Relaxed point defects in Li2Mg2Si3Te3Se6 (P1)

Each is one defect in a periodic cell, named by the atoms that it adds and removes. Nearby atoms may have rearranged, and its site needn't be the most stable one. Unless it was free, the lattice is the bulk crystal's, which may come from another functional.

One Se vacancy (Li8Mg8Se23Si12Te12, charge +2), loosely relaxed in r2SCAN:
63
Lattice="-7.0292 0.0025 6.6955 7.0297 0.0047 6.696 3.0647 18.4955 0.0101" pbc="T T T"
Se 0.626 14.311 2.318
Te 4.52 16.55 2.343
Se 1.124 6.264 2.396
Te 0.745 10.078 2.427
Se -2.534 0.129 2.534
Se 0.963 1.733 2.592
Se 4.509 12.373 2.619
Si 5.532 14.285 3.028
Si -1.217 1.87 3.087
Mg 1.784 16.43 3.114
Si 2.135 8.108 3.221
Li 1.834 4.012 3.29
Mg -1.174 6.429 3.439
Li 2.029 12.363 3.454
Te 5.747 2.091 5.645
Se -1.702 18.328 5.602
Te -1.058 2.06 5.677
Se 2.577 4.377 5.686
Se 5.904 10.194 5.707
Se -1.145 10.295 5.719
Te -1.262 14.546 5.737
Te 5.759 14.493 5.661
Se 2.09 16.528 5.744
Te 1.967 8.085 5.8
Se -4.695 4.172 5.992
Se -1.245 5.856 6.027
Se 6.018 5.978 6.033
Se 2.073 12.214 6.027
Si -2.528 4.011 6.44
Si -2.733 16.515 6.447
Si 4.653 4.286 6.459
Si 0.958 10.31 6.542
Si 8.004 10.245 6.555
Si 3.881 15.74 6.643
Li 4.696 8.143 6.712
Mg -2.604 12.133 6.737
Mg -5.696 1.923 6.752
Li -2.306 8.255 6.8
Li 7.889 18.251 6.788
Li 0.577 18.362 6.817
Mg 4.484 11.936 6.869
Mg 0.711 4.556 7.366
Se 0.89 2.256 8.848
Te -2.554 4.026 9.047
Te 4.388 16.501 8.959
Te 4.581 4.013 9.053
Te 0.729 10.066 9.109
Se 0.661 14.395 9.128
Se -2.41 0.205 9.308
Se 4.354 8.309 9.252
Se -2.736 8.392 9.323
Se 1.064 6.197 9.367
Se 4.48 12.427 9.402
Si -1.142 2.024 9.722
Si 2.212 8.164 9.884
Si 5.585 14.296 9.855
Mg 1.736 16.507 10.142
Mg -1.35 6.484 10.239
Li 1.985 12.373 10.168
Li 2.02 4.027 10.257
Te 2.054 8.058 12.44
Se 1.964 12.2 12.704
Se 2.116 16.22 12.673

One Se vacancy (Li8Mg8Se23Si12Te12, charge -2), relaxed in r2SCAN:
63
Lattice="-7.0292 0.0025 6.6955 7.0297 0.0047 6.696 3.0647 18.4955 0.0101" pbc="T T T"
Se 1.093 6.362 2.294
Te 0.877 10.218 2.444
Te 4.442 16.564 2.42
Se 0.705 14.311 2.469
Se -2.373 0.124 2.68
Se 1.071 1.841 2.683
Se 4.532 12.455 2.735
Si 2.161 8.148 3.147
Li 2.016 4.139 3.216
Mg -1.344 6.361 3.15
Si 5.529 14.405 3.198
Si -1.121 1.934 3.262
Mg 1.756 16.457 3.475
Li 2.113 12.502 3.658
Te -1.406 14.516 5.568
Se 2.212 4.211 5.708
Se -1.379 6.067 5.678
Se 5.667 6.11 5.661
Te 1.983 8.11 5.733
Se -1.057 10.433 5.705
Te 5.689 2.062 5.841
Se -4.791 4.158 5.772
Te 5.7 14.649 5.794
Se -1.696 18.316 5.798
Se 5.306 18.402 5.792
Te -1.324 2.008 5.873
Se 5.889 10.517 5.923
Se 2.063 16.25 6.031
Si -2.597 4.263 6.279
Si 4.4 4.336 6.254
Se 2.229 12.223 6.255
Si -2.791 16.485 6.485
Li -2.388 8.278 6.569
Li 4.649 8.294 6.609
Si 1.037 10.326 6.581
Si 8.054 10.35 6.58
Si 4.211 16.609 6.56
Mg -5.728 1.999 6.834
Mg 1.314 2.082 6.852
Mg -2.464 12.24 6.866
Li 0.595 18.185 6.92
Li 7.613 18.231 6.901
Mg 4.654 12.365 7.233
Te -2.401 3.942 8.843
Te 4.632 3.926 8.804
Se 1.17 6.275 9.022
Te 0.668 10.023 9.104
Se 0.617 14.458 9.133
Te 4.529 16.493 9.11
Se -2.726 8.415 9.168
Se 4.304 8.462 9.203
Se -2.374 0.128 9.384
Se 1.073 1.833 9.392
Si 5.487 14.076 9.535
Mg -1.287 6.373 9.832
Si 2.166 8.117 9.849
Si -1.119 1.934 9.946
Li 2.078 4.086 9.983
Mg 1.861 16.518 10.178
Li 1.345 12.384 10.326
Te 1.925 8.109 12.433
Se 2.157 12.2 12.658
Se 2.057 16.265 12.728

One Se vacancy (Li8Mg8Se23Si12Te12, charge +1, atomic moments summing to 0.5 μB), loosely relaxed in r2SCAN:
63
Lattice="-7.0292 0.0025 6.6955 7.0297 0.0047 6.696 3.0647 18.4955 0.0101" pbc="T T T"
Se 0.643 14.355 2.349
Te 4.479 16.506 2.326
Se 1.122 6.276 2.417
Te 0.766 10.093 2.413
Se -2.555 0.144 2.522
Se 0.948 1.767 2.641
Se 4.548 12.37 2.601
Si -1.242 1.865 3.105
Si 5.57 14.286 3.068
Si 2.147 8.128 3.223
Li 1.83 4.036 3.309
Mg 1.745 16.454 3.271
Mg -1.185 6.41 3.448
Li 2.059 12.411 3.395
Te 5.694 14.587 5.624
Se -1.744 18.328 5.616
Te -1.143 2.063 5.702
Te 5.707 2.075 5.663
Se 2.548 4.401 5.7
Se 5.941 10.167 5.716
Se -1.099 10.323 5.709
Te -1.242 14.553 5.711
Se 2.423 16.957 5.68
Te 1.993 8.091 5.797
Se -4.743 4.158 6.029
Se -1.263 5.874 6.042
Se 2.146 12.209 5.976
Se 6.001 5.971 6.057
Si -2.565 4.037 6.45
Si -2.754 16.482 6.445
Si 4.624 4.281 6.47
Si 8.044 10.24 6.538
Si 1.006 10.328 6.527
Li 4.709 8.164 6.733
Mg -2.558 12.174 6.733
Si 3.447 15.289 6.729
Mg -5.723 1.888 6.797
Li -2.283 8.299 6.791
Mg 4.626 12.085 6.751
Li 0.526 18.186 6.821
Li 7.814 18.164 6.784
Mg 0.664 4.499 7.369
Se 0.87 2.27 8.876
Te 4.385 16.431 8.882
Te -2.569 4.029 9.068
Te 4.559 4.015 9.062
Te 0.75 10.082 9.095
Se 0.69 14.407 9.081
Se -2.415 0.179 9.331
Se 1.075 6.195 9.342
Se 4.355 8.293 9.263
Se -2.718 8.37 9.321
Se 4.526 12.418 9.325
Si -1.173 2.003 9.735
Si 5.563 14.329 9.828
Si 2.21 8.167 9.89
Li 2.041 12.418 10.122
Mg 1.819 16.475 10.129
Li 2.007 4.031 10.286
Mg -1.331 6.47 10.253
Te 2.088 8.045 12.448
Se 2.016 12.177 12.675
Se 2.097 16.185 12.661

One Te vacancy (Li8Mg8Se24Si12Te11, charge +2), loosely relaxed in r2SCAN:
63
Lattice="-7.0292 0.0025 6.6955 7.0297 0.0047 6.696 3.0647 18.4955 0.0101" pbc="T T T"
Se 0.615 14.433 2.346
Se 1.194 6.26 2.389
Te 4.465 16.63 2.352
Se -2.449 0.18 2.527
Te 0.749 10.09 2.469
Se 1.029 1.935 2.599
Se 4.497 12.492 2.718
Si -1.148 1.903 3.062
Si 2.22 8.121 3.147
Si 5.54 14.43 3.141
Mg -1.125 6.348 3.444
Li 2.03 12.586 3.407
Mg 1.791 16.501 3.374
Li 1.995 4.111 3.47
Te -1.318 1.999 5.674
Te 5.704 2.041 5.671
Te 1.909 8.177 5.716
Se 5.834 10.248 5.749
Te -1.29 14.615 5.696
Te 5.766 14.626 5.716
Se -1.724 18.365 5.665
Se 5.313 18.362 5.667
Si 0.894 10.452 5.831
Se -4.654 4.226 5.882
Se 2.094 16.205 5.923
Se 2.329 4.25 5.98
Se -1.171 5.921 5.975
Se 5.757 5.987 5.992
Se -1.267 10.287 5.972
Se 1.938 12.345 6.07
Si -2.484 4.161 6.406
Si 4.512 4.183 6.432
Si -2.796 16.554 6.459
Si 4.24 16.552 6.466
Si 7.922 10.344 6.573
Mg -5.693 2 6.736
Mg 4.534 12.247 6.728
Li 0.578 18.094 6.744
Li 7.622 18.109 6.735
Mg 1.34 1.981 6.757
Li -2.382 8.038 6.773
Li 4.628 8.205 6.804
Mg -2.592 12.351 6.863
Te -2.455 4.012 9.014
Te 4.582 4.021 9.035
Se 1.021 6.548 9.042
Se 0.613 14.468 9.029
Te 4.473 16.629 9.051
Se -2.439 0.195 9.226
Se 1.037 1.953 9.315
Se -2.658 8.422 9.278
Se 4.468 12.491 9.307
Se 4.316 8.358 9.481
Si -1.145 1.927 9.756
Si 5.532 14.41 9.804
Li 1.928 4.206 10.048
Mg 1.794 16.526 10.071
Mg -1.347 6.434 10.176
Li 2.059 12.761 10.207
Si 2.378 7.718 10.286
Se 2.087 16.203 12.616
Te 1.887 7.996 12.699
Se 1.997 12.186 12.689

One Te vacancy (Li8Mg8Se24Si12Te11, charge -2), relaxed in r2SCAN:
63
Lattice="-7.0292 0.0025 6.6955 7.0297 0.0047 6.696 3.0647 18.4955 0.0101" pbc="T T T"
Se 1.143 6.329 2.343
Te 4.41 16.63 2.395
Se 1.117 1.981 2.541
Te 0.823 10.15 2.454
Se 0.6 14.459 2.453
Se -2.325 0.239 2.689
Se 4.483 12.521 2.713
Si 2.199 8.131 3.182
Si 5.519 14.451 3.167
Si -1.01 2.029 3.438
Li 2.021 4.17 3.359
Mg -1.246 6.273 3.361
Li 1.991 12.503 3.458
Mg 1.73 16.565 3.459
Se -1.786 18.282 5.64
Te 5.746 2.074 5.651
Se -4.035 3.553 5.661
Se 1.952 0.061 5.757
Se 2.26 4.249 5.849
Te 2.019 8.11 5.768
Se -1.171 10.233 5.819
Se 5.858 10.314 5.814
Te -1.456 14.545 5.764
Te 5.619 14.711 5.758
Se -1.131 5.77 5.852
Se 5.707 6.019 5.923
Se 1.979 12.225 6.003
Se 1.944 16.27 6.022
Si -1.844 3.635 6.383
Si 4.446 4.203 6.371
Mg 0.589 2.29 6.497
Si -2.895 16.541 6.5
Si 4.095 16.66 6.506
Si 0.967 10.283 6.562
Si 7.988 10.281 6.586
Li 0.574 18.336 6.641
Li -2.317 7.983 6.7
Mg -5.634 1.957 6.76
Li 4.651 8.216 6.795
Mg 4.445 12.232 6.778
Mg -2.576 12.102 6.852
Li 7.451 18.361 6.882
Te 4.627 3.951 8.919
Te -2.442 4.084 9.04
Se 0.938 1.997 9.094
Se 1.156 6.289 9.145
Te 0.851 10.136 9.135
Te 4.446 16.664 9.099
Se -2.431 0.244 9.161
Se -2.673 8.374 9.248
Se 0.622 14.472 9.16
Se 4.448 12.526 9.343
Se 4.381 8.348 9.354
Si -1.186 2.031 9.767
Si 2.21 8.124 9.915
Si 5.497 14.428 9.859
Li 2.118 4.085 10.029
Mg -1.225 6.414 10.104
Mg 1.749 16.61 10.107
Li 1.993 12.496 10.174
Te 1.963 8.068 12.485
Se 2.023 12.19 12.717
Se 1.959 16.355 12.678

One Te vacancy (Li8Mg8Se24Si12Te11, charge +1, atomic moments summing to 0.5 μB), loosely relaxed in r2SCAN:
63
Lattice="-7.0292 0.0025 6.6955 7.0297 0.0047 6.696 3.0647 18.4955 0.0101" pbc="T T T"
Se 0.607 14.444 2.346
Se 1.191 6.253 2.394
Te 4.46 16.622 2.351
Se -2.444 0.188 2.524
Se 1.029 1.937 2.61
Te 0.802 10.111 2.631
Se 4.508 12.497 2.689
Si -1.151 1.92 3.066
Si 5.545 14.421 3.136
Si 2.24 8.07 3.225
Mg 1.781 16.507 3.373
Li 1.982 4.135 3.473
Mg -1.116 6.421 3.451
Li 2.084 12.655 3.461
Si 0.829 10.453 5.436
Te -1.313 2 5.678
Te 5.712 2.038 5.673
Te -1.314 14.599 5.697
Te 5.728 14.614 5.719
Se -1.721 18.358 5.671
Se 5.314 18.368 5.673
Te 1.894 8.191 5.754
Se 5.797 10.273 5.814
Se -4.659 4.195 5.881
Se 2.082 16.231 5.923
Se 2.357 4.247 5.976
Se -1.175 5.914 5.979
Se 5.803 5.977 5.991
Se -1.288 10.246 6.04
Se 1.864 12.334 6.012
Si -2.492 4.166 6.409
Si 4.539 4.196 6.441
Si -2.799 16.546 6.459
Si 4.233 16.557 6.462
Si 7.911 10.375 6.57
Mg -5.688 1.992 6.748
Mg 4.403 12.24 6.699
Li 0.58 18.115 6.746
Li 7.622 18.132 6.734
Mg 1.344 1.999 6.759
Li -2.378 8.052 6.797
Li 4.615 8.187 6.791
Mg -2.616 12.288 6.817
Te -2.463 4.017 9.023
Te 4.595 4.035 9.047
Se 1.041 6.508 9.001
Se 0.627 14.463 9.049
Te 4.465 16.635 9.049
Se -2.432 0.195 9.229
Se 1.037 1.965 9.315
Se -2.647 8.378 9.314
Se 4.452 12.504 9.297
Se 4.345 8.327 9.389
Si -1.147 1.94 9.754
Si 5.522 14.41 9.801
Li 1.909 4.258 10.025
Mg 1.794 16.525 10.075
Mg -1.26 6.433 10.17
Li 2.039 12.701 10.235
Si 2.533 7.458 10.343
Se 2.078 16.227 12.622
Te 1.953 8.085 12.668
Se 1.927 12.285 12.747

One Te vacancy (Li8Mg8Se24Si12Te11, charge -1, atomic moments summing to 0.5 μB), loosely relaxed in r2SCAN:
63
Lattice="-7.0292 0.0025 6.6955 7.0297 0.0047 6.696 3.0647 18.4955 0.0101" pbc="T T T"
Se 1.161 6.353 2.312
Te 0.821 10.149 2.437
Se 0.594 14.479 2.443
Te 4.411 16.626 2.413
Se 1.051 2.032 2.655
Se 4.465 12.511 2.721
Se -2.409 0.28 2.767
Si -1.127 2.084 3.237
Si 2.213 8.156 3.175
Si 5.516 14.426 3.174
Li 2.073 4.253 3.322
Mg -1.188 6.38 3.363
Li 1.973 12.506 3.464
Mg 1.744 16.553 3.468
Te 5.766 2.047 5.68
Se -4.127 3.677 5.712
Se -1.791 18.31 5.702
Se 1.966 0.03 5.76
Se 2.319 4.235 5.836
Se -1.087 5.761 5.833
Te 2.014 8.116 5.754
Se -1.175 10.243 5.804
Se 5.857 10.309 5.792
Te -1.447 14.561 5.756
Te 5.636 14.696 5.757
Se 5.75 5.981 5.885
Se 1.981 12.23 6.01
Se 1.968 16.225 6.016
Se 8.99 16.354 6.019
Si -1.878 3.65 6.235
Si 4.495 4.188 6.348
Mg 0.722 2.255 6.548
Si -2.892 16.533 6.525
Si 4.11 16.623 6.53
Si 0.96 10.293 6.555
Si 7.984 10.289 6.568
Li -2.313 8.018 6.689
Mg -5.627 1.978 6.817
Li 4.661 8.213 6.764
Mg 4.445 12.212 6.788
Li 0.526 18.167 6.755
Mg -2.58 12.109 6.853
Li 7.427 18.329 6.879
Te -2.372 4.017 8.945
Te 4.567 4.051 8.937
Se 0.961 1.948 9.122
Se 1.169 6.296 9.113
Te 0.836 10.128 9.123
Te 4.429 16.657 9.123
Se -2.456 0.214 9.234
Se -2.658 8.385 9.239
Se 0.614 14.458 9.152
Se 4.377 8.376 9.323
Se 4.459 12.507 9.357
Si -1.168 1.979 9.776
Si 2.21 8.138 9.906
Si 5.494 14.417 9.855
Li 2.029 4.097 10.062
Mg -1.213 6.42 10.05
Mg 1.738 16.56 10.145
Li 1.992 12.477 10.171
Te 1.965 8.069 12.472
Se 2.021 12.199 12.715

One Li vacancy (Li7Mg8Se24Si12Te12, charge -1), relaxed in r2SCAN:
63
Lattice="-7.0292 0.0025 6.6955 7.0297 0.0047 6.696 3.0647 18.4955 0.0101" pbc="T T T"
Se 1.114 6.327 2.408
Te 0.766 10.153 2.443
Se 0.647 14.448 2.401
Te 4.44 16.581 2.352
Se -2.38 0.168 2.497
Se 1.042 1.968 2.658
Se 4.489 12.475 2.654
Si -1.142 1.924 3.115
Si 5.546 14.39 3.123
Si 2.151 8.171 3.213
Li 1.994 4.2 3.426
Mg -1.242 6.452 3.406
Li 2.012 12.498 3.443
Mg 1.796 16.505 3.47
Te -1.433 1.893 5.707
Te 5.75 2.04 5.688
Te -1.326 14.589 5.724
Te 5.695 14.572 5.709
Se -1.709 18.327 5.693
Se 5.369 18.332 5.691
Te 1.939 8.098 5.781
Se -1.197 10.283 5.788
Se 5.833 10.284 5.787
Se 2.322 4.146 5.944
Se -1.235 5.923 5.934
Se -4.679 4.179 5.97
Se 5.728 5.96 5.953
Se 1.987 12.212 5.994
Se 2.064 16.414 6.004
Si -2.485 4.135 6.411
Si 4.5 4.159 6.428
Si -2.819 16.556 6.438
Si 4.221 16.54 6.455
Si 0.927 10.312 6.564
Si 7.956 10.307 6.569
Mg 1.253 1.913 6.733
Li -2.398 8.182 6.742
Li 7.675 18.132 6.72
Mg -5.646 1.926 6.794
Li 4.612 8.214 6.758
Mg -2.585 12.204 6.784
Mg 4.442 12.2 6.789
Te -2.419 4.026 9.032
Te 4.582 4.019 9.034
Se -2.36 0.227 9.077
Se 1.11 6.327 9.114
Te 0.773 10.158 9.137
Se 0.631 14.438 9.064
Te 4.484 16.607 9.052
Se 1.059 1.995 9.304
Se -2.715 8.393 9.293
Se 4.314 8.392 9.308
Se 4.49 12.495 9.353
Si -1.127 1.912 9.755
Si 5.554 14.403 9.839
Si 2.149 8.173 9.915
Mg 1.781 16.556 10.009
Mg -1.246 6.464 10.111
Li 2.009 12.511 10.138
Li 1.977 4.203 10.15
Te 1.934 8.093 12.481
Se 2.061 16.209 12.571
Se 1.989 12.205 12.689

One Mg vacancy (Li8Mg7Se24Si12Te12, charge -2), relaxed in r2SCAN:
63
Lattice="-7.0292 0.0025 6.6955 7.0297 0.0047 6.696 3.0647 18.4955 0.0101" pbc="T T T"
Se 0.949 1.916 2.401
Se 1.087 6.305 2.417
Se 0.648 14.44 2.438
Te 4.471 16.604 2.358
Se -2.455 0.173 2.523
Te 0.782 10.141 2.458
Se 4.49 12.486 2.676
Si -1.116 1.91 3.033
Si 2.146 8.129 3.211
Si 5.529 14.414 3.153
Li 1.939 4.044 3.29
Mg -1.277 6.373 3.422
Mg 1.798 16.559 3.402
Li 2.013 12.482 3.455
Te -1.378 2.055 5.653
Te 6.116 2.183 5.682
Te 5.657 14.57 5.747
Se 5.392 18.339 5.711
Se -1.876 18.363 5.663
Se 2.42 4.108 5.808
Te 1.983 8.099 5.791
Se -1.189 10.252 5.809
Se 5.835 10.278 5.807
Te -1.351 14.539 5.764
Se -4.628 4.346 5.921
Se -1.09 5.968 5.957
Se 5.707 6.018 5.961
Se 1.981 12.195 6.01
Se 2.069 16.372 5.97
Si 4.59 4.11 6.371
Si -2.516 4.283 6.363
Si -2.823 16.558 6.422
Si 4.241 16.579 6.502
Si 0.936 10.281 6.584
Si 7.966 10.288 6.58
Mg 1.275 1.977 6.652
Li -2.373 8.114 6.726
Li 7.834 18.337 6.682
Li 4.622 8.198 6.788
Mg -2.588 12.158 6.807
Mg 4.435 12.182 6.801
Li 0.412 18.267 6.762
Te -2.462 4.018 8.999
Te 4.533 3.994 8.992
Se 1.079 6.306 9.107
Se 0.632 14.449 9.121
Te 4.477 16.626 9.097
Se 1.036 1.975 9.199
Te 0.793 10.146 9.157
Se -2.402 0.197 9.303
Se -2.723 8.347 9.283
Se 4.303 8.35 9.339
Se 4.476 12.52 9.357
Si -1.12 1.97 9.817
Si 2.134 8.121 9.929
Si 5.556 14.411 9.878
Mg -1.281 6.391 10.123
Mg 1.796 16.533 10.145
Li 1.973 4.154 10.164
Li 2.005 12.503 10.158
Te 1.932 8.078 12.502
Se 1.991 12.199 12.706
Se 2.033 16.158 12.678

One Mg vacancy (Li8Mg7Se24Si12Te12, charge -1, atomic moments summing to 0.6 μB), relaxed in r2SCAN:
63
Lattice="-7.0292 0.0025 6.6955 7.0297 0.0047 6.696 3.0647 18.4955 0.0101" pbc="T T T"
Se 0.925 1.909 2.354
Se 1.103 6.313 2.39
Se 0.637 14.433 2.433
Te 4.459 16.61 2.361
Se -2.486 0.177 2.527
Te 0.753 10.127 2.488
Se 4.477 12.487 2.692
Si -1.142 1.917 2.996
Si 2.149 8.13 3.226
Si 5.519 14.413 3.162
Li 1.946 4.038 3.254
Mg -1.262 6.39 3.385
Mg 1.781 16.552 3.398
Li 2.001 12.48 3.478
Te -1.409 2.082 5.629
Te 6.136 2.199 5.669
Se -1.872 18.343 5.656
Se 5.374 18.342 5.697
Se 2.433 4.109 5.777
Te 1.971 8.078 5.798
Se 5.834 10.244 5.804
Se -1.168 10.27 5.799
Te -1.348 14.539 5.762
Te 5.652 14.577 5.755
Se -4.607 4.511 5.925
Se -1.097 6.03 5.94
Se 5.734 6.02 5.958
Se 2.003 12.179 6.031
Se 2.059 16.379 5.969
Si 4.6 4.12 6.353
Si -2.458 4.313 6.385
Si -2.834 16.532 6.441
Si 4.23 16.581 6.502
Mg 1.275 1.986 6.639
Si 7.936 10.245 6.623
Si 0.946 10.274 6.598
Li 7.815 18.327 6.681
Li -2.315 8.184 6.778
Li 4.613 8.189 6.789
Mg -2.567 12.156 6.832
Mg 4.453 12.172 6.816
Li 0.422 18.256 6.795
Te -2.447 4.03 8.989
Te 4.53 4.006 8.97
Se 1.084 6.281 9.122
Se 0.616 14.441 9.119
Te 4.454 16.612 9.102
Se 1.034 1.943 9.185
Te 0.764 10.116 9.17
Se -2.426 0.201 9.311
Se -2.72 8.389 9.315
Se 4.305 8.368 9.337
Se 4.475 12.5 9.373
Si -1.12 1.956 9.807
Si 2.141 8.108 9.909
Si 5.547 14.4 9.873
Mg -1.282 6.423 10.125
Li 1.99 12.485 10.143
Mg 1.773 16.52 10.145
Li 1.959 4.12 10.16
Te 2.037 8.063 12.507
Se 2.012 12.106 12.692
Se 2.024 16.156 12.686

One Si vacancy (Li8Mg8Se24Si11Te12, charge -4), loosely relaxed in r2SCAN:
63
Lattice="-7.0292 0.0025 6.6955 7.0297 0.0047 6.696 3.0647 18.4955 0.0101" pbc="T T T"
Se 1.101 1.5 2.299
Se 1.078 6.242 2.47
Te 0.771 10.11 2.481
Se 0.631 14.345 2.507
Te 4.531 16.909 2.457
Se -2.595 0.048 2.65
Se 4.464 12.476 2.71
Si 5.438 14.501 3.114
Li 1.857 3.651 3.246
Si 2.118 8.071 3.224
Mg -1.39 6.22 3.318
Mg 1.725 16.631 3.336
Li 2.019 12.446 3.509
Te -1.269 2.186 5.414
Se -1.618 18.292 5.482
Te 5.779 2.129 5.626
Te 5.699 14.591 5.746
Se 2.362 4.149 5.755
Te 1.942 8.079 5.821
Te -1.38 14.615 5.826
Se 5.333 18.351 5.762
Se -4.6 4.222 5.856
Se -1.328 6.048 5.912
Se 5.691 6.074 5.885
Se -1.198 10.317 5.854
Se 5.809 10.323 5.871
Se 2.093 16.252 5.943
Se 2.001 12.201 6.061
Si -2.412 4.126 6.402
Si 4.488 4.252 6.479
Si 4.231 16.548 6.513
Si -2.776 16.707 6.547
Li 0.75 18.381 6.55
Si 0.938 10.291 6.604
Si 7.948 10.295 6.61
Mg -5.522 1.945 6.658
Mg 1.204 2.035 6.684
Li -2.432 8.182 6.747
Li 4.6 8.201 6.8
Mg -2.595 12.236 6.864
Mg 4.456 12.271 6.882
Li 7.627 18.249 7.007
Te 4.76 3.831 8.907
Te -2.49 4.029 9.03
Se -2.279 0.172 9.117
Se 1.108 6.314 9.135
Te 4.417 16.579 9.112
Se 1.069 2.018 9.246
Te 0.776 10.157 9.175
Se 0.6 14.448 9.181
Se -2.753 8.358 9.303
Se 4.311 8.382 9.361
Se 4.457 12.504 9.447
Si -1.109 1.976 9.755
Si 2.145 8.142 9.93
Si 5.543 14.425 9.92
Li 2.265 4.157 10.003
Mg -1.287 6.379 10.069
Mg 1.781 16.529 10.137
Li 1.972 12.537 10.18
Te 1.921 8.088 12.515
Se 1.986 12.195 12.733
Se 2.094 16.364 12.697

One Si vacancy (Li8Mg8Se24Si11Te12, charge -3, atomic moments summing to 0.6 μB), loosely relaxed in r2SCAN:
63
Lattice="-7.0292 0.0025 6.6955 7.0297 0.0047 6.696 3.0647 18.4955 0.0101" pbc="T T T"
Se 0.821 1.403 2.356
Te 4.604 16.699 2.416
Se -2.025 0.183 2.488
Se 1.006 6.266 2.468
Te 0.74 10.131 2.479
Se 0.707 14.366 2.481
Se 4.557 12.461 2.694
Si 5.595 14.423 3.111
Si 2.072 8.083 3.229
Li 1.577 3.679 3.279
Mg -1.447 6.273 3.347
Mg 1.853 16.551 3.381
Li 2.075 12.418 3.48
Te -1.321 2.196 5.491
Te 5.689 2.144 5.639
Se -1.57 18.304 5.583
Te 5.763 14.606 5.73
Se 2.291 4.179 5.759
Te 1.923 8.07 5.821
Se -1.189 10.307 5.821
Se 5.82 10.33 5.842
Te -1.277 14.561 5.789
Se 5.348 18.41 5.777
Se -4.699 4.177 5.924
Se -1.414 6.034 5.943
Se 5.658 6.07 5.886
Se 2.011 12.196 6.026
Se 2.131 16.255 5.983
Si -2.506 4.126 6.454
Si 4.41 4.295 6.497
Si -2.693 16.6 6.502
Si 4.287 16.575 6.482
Si 0.942 10.289 6.592
Si 7.95 10.293 6.611
Li 0.793 18.383 6.648
Mg -5.669 1.915 6.704
Mg 1.163 2.08 6.725
Li -2.461 8.204 6.75
Li 4.589 8.219 6.793
Mg -2.574 12.204 6.839
Mg 4.464 12.265 6.83
Li 7.715 18.198 6.841
Te 4.643 3.902 8.933
Te -2.623 4.008 9.071
Se 1.044 6.34 9.13
Te 4.599 16.652 9.08
Se -2.33 0.159 9.182
Te 0.748 10.185 9.162
Se 0.732 14.416 9.16
Se 1.007 2.073 9.285
Se -2.801 8.37 9.3
Se 4.264 8.414 9.353
Se 4.497 12.542 9.392
Si -1.174 1.996 9.78
Si 2.099 8.164 9.922
Si 5.613 14.424 9.89
Li 2.16 4.234 10.064
Mg -1.355 6.385 10.066
Mg 1.905 16.548 10.082
Li 2.035 12.483 10.204
Te 1.9 8.089 12.506
Se 2.183 16.281 12.637
Se 2.001 12.199 12.746

One interstitial Se atom (Li8Mg8Se25Si12Te12, charge -2), loosely relaxed in r2SCAN:
65
Lattice="-7.0292 0.0025 6.6955 7.0297 0.0047 6.696 3.0647 18.4955 0.0101" pbc="T T T"
Si -1.045 1.934 2.151
Se 0.557 14.322 2.329
Te 4.563 16.659 2.32
Te 0.783 10.179 2.539
Se -2.389 0.148 2.635
Se 1.066 6.33 2.575
Se 1.113 1.833 2.735
Se 4.457 12.535 2.684
Mg 1.885 16.388 3.121
Si 5.554 14.424 3.166
Si 2.127 8.172 3.339
Li 1.929 4.132 3.566
Mg -1.265 6.503 3.63
Li 1.996 12.535 3.553
Te -1.171 2.676 5.398
Li 0.755 18.462 5.415
Se 2.057 15.908 5.647
Se -1.809 18.417 5.604
Te -1.331 14.597 5.734
Te 5.725 14.523 5.759
Se 5.165 18.22 5.829
Te 1.918 8.137 5.908
Se 5.795 10.289 5.878
Se -1.221 10.353 5.869
Se 2.296 3.929 6.048
Se -4.713 4.352 6.04
Se 5.617 6.008 5.992
Se 1.953 12.238 6.093
Se -1.408 6.325 6.167
Te 5.881 2.136 6.337
Si -2.805 16.58 6.429
Si -2.509 4.403 6.503
Si 4.095 16.368 6.468
Si 4.414 4.23 6.65
Si 0.895 10.337 6.675
Si 7.916 10.338 6.654
Li 7.57 18.149 6.74
Li 4.588 8.209 6.844
Mg -2.629 12.267 6.823
Mg -5.373 2.063 6.931
Li -2.539 8.414 6.916
Mg 4.411 12.194 6.868
Mg 1.013 1.737 7.001
Se -1.21 0.02 7.654
Te -2.493 3.934 9.029
Te 4.307 16.437 9.068
Si -1.272 1.61 9.241
Te 4.582 4.069 9.217
Se 1.071 6.37 9.201
Te 0.739 10.21 9.244
Se 0.65 14.553 9.161
Se 4.269 8.391 9.392
Se 4.466 12.378 9.439
Se -2.739 8.383 9.45
Se 0.907 2.1 9.555
Si 5.49 14.327 9.854
Si 2.108 8.202 10.016
Mg 1.552 16.887 9.983
Mg -1.33 6.34 10.146
Li 1.998 12.584 10.187
Li 1.9 4.267 10.276
Se -2.758 0.602 10.556
Te 1.896 8.141 12.589
Se 2.083 16.23 12.622
Se 1.944 12.237 12.744
